Relaxed surfaces of Ac4BrSbSi2O8 (P21/m)

Miller indices refer to the conventional cell with roughly a = 7.5 Å, b = 11.6 Å, c = 6.6 Å, beta = 90.3°. A slab's termination, or an adsorbate's site, needn't be the most stable one. Unless it was free, the lattice is the bulk crystal's, which may come from another functional.

A (100) slab (16 Ac, 4 Br, 32 O, 4 Sb and 8 Si atoms), relaxed in r2SCAN+rVV10:
64
Lattice="6.6006 0 0 0 11.5765 0 0 0 31.5834" pbc="T T F"
Br 1.911 2.894 7.956
Ac 5.13 2.894 8.828
O 4.445 0.493 9.061
O 4.445 5.295 9.061
O 0.002 6.928 9.92
O 0.002 10.437 9.92
Si 5.543 0.062 10.194
Si 5.543 5.726 10.194
Ac 2.23 0.03 10.34
Ac 2.23 5.758 10.34
O 6.517 1.394 10.353
O 6.517 4.394 10.353
O 4.65 6.214 11.471
O 4.65 11.151 11.471
Ac 5.83 8.682 11.599
Sb 3.58 2.894 11.792
Sb 2.489 8.682 12.298
Ac 0.312 2.894 12.411
O 1.348 0.429 12.717
O 1.348 5.359 12.717
O 6.053 7.103 13.825
O 6.053 10.262 13.825
Ac 3.754 5.864 13.853
Ac 3.754 11.501 13.853
Si 0.448 5.801 13.998
Si 0.448 11.563 13.998
O 6.044 1.256 14.272
O 6.044 4.533 14.272
O 1.504 6.206 15.185
O 1.504 11.159 15.185
Br 2.091 2.894 15.475
Ac 0.522 8.682 15.459
Ac 5.265 2.894 16.125
Br 3.696 8.682 16.108
O 4.283 0.417 16.399
O 4.283 5.371 16.399
O 6.343 7.044 17.311
O 6.343 10.321 17.311
Si 5.339 0.013 17.586
Si 5.339 5.775 17.586
Ac 2.033 0.076 17.73
Ac 2.033 5.713 17.73
O 6.334 1.314 17.758
O 6.334 4.474 17.758
O 4.439 6.218 18.867
O 4.439 11.147 18.867
Ac 5.475 8.682 19.173
Sb 3.298 2.894 19.285
Sb 2.207 8.682 19.791
Ac 6.557 2.894 19.984
O 1.136 0.426 20.112
O 1.136 5.362 20.112
Ac 3.557 5.819 21.243
O 5.871 7.182 21.231
O 5.871 10.182 21.231
Ac 3.557 11.546 21.243
Si 0.243 5.851 21.389
Si 0.243 11.514 21.389
O 5.784 1.14 21.663
O 5.784 4.649 21.663
O 1.341 6.281 22.523
O 1.341 11.083 22.523
Ac 0.657 8.682 22.755
Br 3.875 8.682 23.628

A (110) slab (16 Ac, 4 Br, 32 O, 4 Sb and 8 Si atoms), relaxed in r2SCAN+rVV10:
64
Lattice="6.6006 0 0 -0.2712 13.7755 0 0 0 27.7066" pbc="T T F"
O 1.549 4.922 8.02
O 0.012 12.703 8.312
O 4.477 10.855 8.411
Br 2.095 8.403 8.664
O 5.834 6.234 8.785
Ac 6.09 1.214 8.964
Si 0.409 5.145 9.114
Si 5.563 11.793 9.169
Sb 2.787 1.665 9.288
Ac 3.587 4.904 9.256
Ac 2.266 11.864 9.261
Ac 5.254 8.599 9.406
O 6.116 3.791 9.587
O -0.053 10.745 9.991
O 4.694 12.884 10.029
O 1.344 5.435 10.502
O 4.211 6.749 11.046
O 6.142 1.226 11.471
O 1.165 12.962 11.515
O 6.323 8.182 11.656
Ac 0.462 3.52 11.974
Sb 3.431 10.329 12.033
Ac 3.804 0.161 12.202
Si 5.293 7.039 12.244
Si 0.529 0.236 12.362
Ac 2.001 7.145 12.357
Br 3.647 3.838 12.529
Ac 0.134 10.704 12.543
O 6.267 5.807 12.723
O 1.546 1.251 13.136
O 5.846 13.104 13.276
O 4.415 7.375 13.57
O 1.1 8.813 14.136
O 6.27 3.084 14.431
O 4.241 1.162 14.57
O 5.85 10.381 14.983
Ac 5.382 5.484 15.163
Br 1.868 12.35 15.178
Si 5.258 2.176 15.344
Ac 3.515 9.042 15.349
Ac 1.982 2.252 15.504
Si 0.222 9.149 15.462
Sb 2.085 5.859 15.674
Ac 5.054 12.668 15.732
O 5.793 8.006 16.05
O 6.246 1.186 16.236
O 4.351 3.226 16.192
O 1.305 9.439 16.66
O 4.172 10.753 17.205
O 0.822 3.304 17.677
O 5.568 5.443 17.716
O 6 12.396 18.119
Ac 0.262 7.589 18.3
Sb 2.999 0.747 18.419
Ac 3.25 4.324 18.445
Si -0.048 4.394 18.537
Ac 1.929 11.284 18.45
Si 5.107 11.042 18.592
Ac 6.298 1.198 18.742
O 6.282 9.953 18.922
Br 3.421 7.785 19.043
O 1.039 5.333 19.296
O 5.504 3.485 19.394
O 3.967 11.266 19.687

A (100) slab (24 Ac, 6 Br, 48 O, 6 Sb and 12 Si atoms), relaxed in r2SCAN+rVV10 with the first 40 atoms held:
96
Lattice="6.6006 0 0 0 11.5765 0 0 0 39.0499" pbc="T T F"
O 1.478 6.179 15.202
O 1.478 11.186 15.202
Br 2.145 2.894 15.366
Ac 0.501 8.682 15.466
Ac 5.286 2.894 16.117
Br 3.642 8.682 16.217
O 4.309 0.39 16.382
O 4.309 5.398 16.382
O 6.349 7.078 17.337
O 6.349 10.286 17.337
Si 5.355 5.793 17.582
Si 5.355 11.571 17.582
O 6.379 1.282 17.734
O 6.379 4.506 17.734
Ac 2.067 5.794 17.74
Ac 2.067 11.571 17.74
O 4.446 6.222 18.863
O 4.446 11.142 18.863
Sb 3.375 2.894 19.136
Ac 5.423 8.682 19.204
Ac 0.093 2.894 19.846
Sb 2.14 8.682 19.914
O 1.07 0.434 20.187
O 1.07 5.354 20.187
Ac 3.449 0.005 21.31
Ac 3.449 5.783 21.31
O 5.737 7.071 21.316
O 5.737 10.294 21.316
Si 0.161 0.005 21.467
Si 0.161 5.783 21.467
O 5.767 1.29 21.713
O 5.767 4.498 21.713
O 1.207 6.179 22.668
O 1.207 11.186 22.668
Br 1.874 2.894 22.833
Ac 0.23 8.682 22.933
Ac 5.015 2.894 23.584
Br 3.37 8.682 23.683
O 4.038 0.39 23.848
O 4.038 5.398 23.848
Br 1.898 2.894 7.936
Ac 5.117 2.894 8.812
O 4.435 0.485 9.052
O 4.435 5.303 9.052
O 6.59 6.936 9.924
O 6.59 10.429 9.924
Si 5.531 0.059 10.188
Si 5.531 5.73 10.188
Ac 2.218 0.024 10.334
O 6.507 1.39 10.339
O 6.507 4.399 10.339
Ac 2.218 5.764 10.334
O 4.637 6.212 11.468
O 4.637 11.153 11.468
Ac 5.817 8.682 11.612
Sb 3.565 2.894 11.751
Sb 2.48 8.682 12.338
Ac 0.302 2.894 12.392
O 1.332 0.423 12.714
O 1.332 5.366 12.714
Ac 3.736 5.833 13.846
O 6.034 7.096 13.838
O 6.034 10.269 13.838
Ac 3.736 11.532 13.846
Si 0.431 5.794 14.001
Si 0.431 11.571 14.001
O 6.028 1.268 14.253
O 6.028 4.52 14.253
O 6.088 7.057 24.797
O 6.088 10.308 24.797
Si 5.085 0.006 25.049
Si 5.085 5.783 25.049
Ac 1.78 0.044 25.204
O 6.082 1.307 25.212
O 6.082 4.481 25.212
Ac 1.78 5.744 25.204
O 4.184 6.211 26.335
O 4.184 11.154 26.335
Sb 3.035 2.894 26.712
Ac 5.214 8.682 26.657
Sb 1.95 8.682 27.299
Ac 6.3 2.894 27.437
O 0.878 0.424 27.582
O 0.878 5.365 27.582
Ac 3.297 5.812 28.716
O 5.609 7.178 28.711
O 5.609 10.187 28.711
Ac 3.297 11.552 28.716
Si 6.585 5.847 28.862
Si 6.585 11.518 28.862
O 5.526 1.148 29.126
O 5.526 4.641 29.126
O 1.081 6.273 29.998
O 1.081 11.091 29.998
Ac 0.399 8.682 30.238
Br 3.618 8.682 31.114
